Relaxed structures: Si0.34375Ge0.65625/Si on Si(001)

Each layer is strained to the substrate's lattice, and an alloy is one quasirandom cell.

A superlattice of the two layers (Ge33Si63), relaxed in r2SCAN:
96
Lattice="7.682 0 0 0 7.682 0 0 0 33.2997" pbc="T T T"
Ge 3.844 0.001 0.701
Ge 3.867 3.842 0.727
Ge 7.657 3.848 0.716
Ge 7.68 7.677 0.681
Ge 1.91 7.663 2.146
Ge 1.917 3.86 2.163
Si 5.768 3.86 2.153
Ge 5.772 7.664 2.153
Si 5.769 5.736 3.535
Ge 1.889 1.911 3.594
Ge 5.795 1.949 3.57
Si 1.915 5.77 3.557
Ge 3.847 5.784 4.933
Ge 3.847 1.897 4.999
Si 7.677 1.923 5.022
Ge 7.679 5.758 4.957
Si 7.655 0.006 6.367
Si 0.024 3.834 6.372
Ge 3.816 3.859 6.394
Si 3.87 7.662 6.386
Si 1.89 3.869 7.776
Ge 5.793 3.868 7.779
Ge 1.917 7.654 7.753
Si 5.767 7.652 7.755
Ge 1.916 1.948 9.17
Ge 5.765 1.887 9.165
Si 1.911 5.739 9.166
Si 5.769 5.789 9.163
Ge 3.844 1.926 10.618
Ge 7.678 1.921 10.625
Ge 3.843 5.758 10.557
Ge 7.679 5.763 10.566
Ge 0.005 7.665 12.039
Ge 3.835 7.668 12.038
Ge 3.873 3.858 12.059
Ge 7.65 3.861 12.055
Ge 1.918 3.869 13.483
Si 5.764 3.87 13.489
Ge 1.917 7.653 13.495
Ge 5.764 7.655 13.484
Ge 1.893 1.924 14.917
Ge 5.788 1.948 14.891
Si 5.761 5.738 14.88
Si 1.921 5.757 14.903
Ge 3.847 1.925 16.336
Si 7.675 1.925 16.335
Ge 3.846 5.756 16.295
Ge 7.677 5.756 16.294
Si 7.675 0.015 17.691
Si 3.841 3.849 17.721
Si 7.681 3.825 17.702
Si 3.847 7.672 17.713
Si 1.917 3.842 19.059
Si 5.764 3.843 19.062
Si 1.915 7.68 19.05
Si 5.766 7.679 19.062
Si 1.92 1.918 20.409
Si 5.762 1.92 20.413
Si 1.917 5.763 20.412
Si 5.765 5.761 20.417
Si 0.001 1.919 21.767
Si 3.84 1.919 21.766
Si 0.001 5.762 21.771
Si 3.84 5.762 21.765
Si 0 0 23.124
Si 3.841 -0.001 23.122
Si 0.001 3.84 23.123
Si 3.84 3.841 23.121
Si 1.921 0 24.478
Si 5.761 0 24.478
Si 1.921 3.84 24.478
Si 5.761 3.841 24.478
Si 1.92 1.92 25.833
Si 5.762 1.92 25.834
Si 1.92 5.761 25.833
Si 5.762 5.762 25.834
Si 0.001 1.92 27.189
Si 3.84 1.919 27.188
Si 0.001 5.762 27.19
Si 3.84 5.762 27.189
Si 0.002 0 28.548
Si 3.839 0.001 28.546
Si 0 3.84 28.543
Si 3.841 3.84 28.541
Si 1.922 0.002 29.909
Si 5.761 0.002 29.899
Si 1.922 3.84 29.897
Si 5.76 3.839 29.896
Si 5.759 5.76 31.248
Si 1.922 1.928 31.264
Si 5.761 1.922 31.255
Si 1.924 5.755 31.256
Si 3.846 1.928 32.612
Si 7.678 1.929 32.607
Si 3.846 5.756 32.608
Si 7.678 5.754 32.593
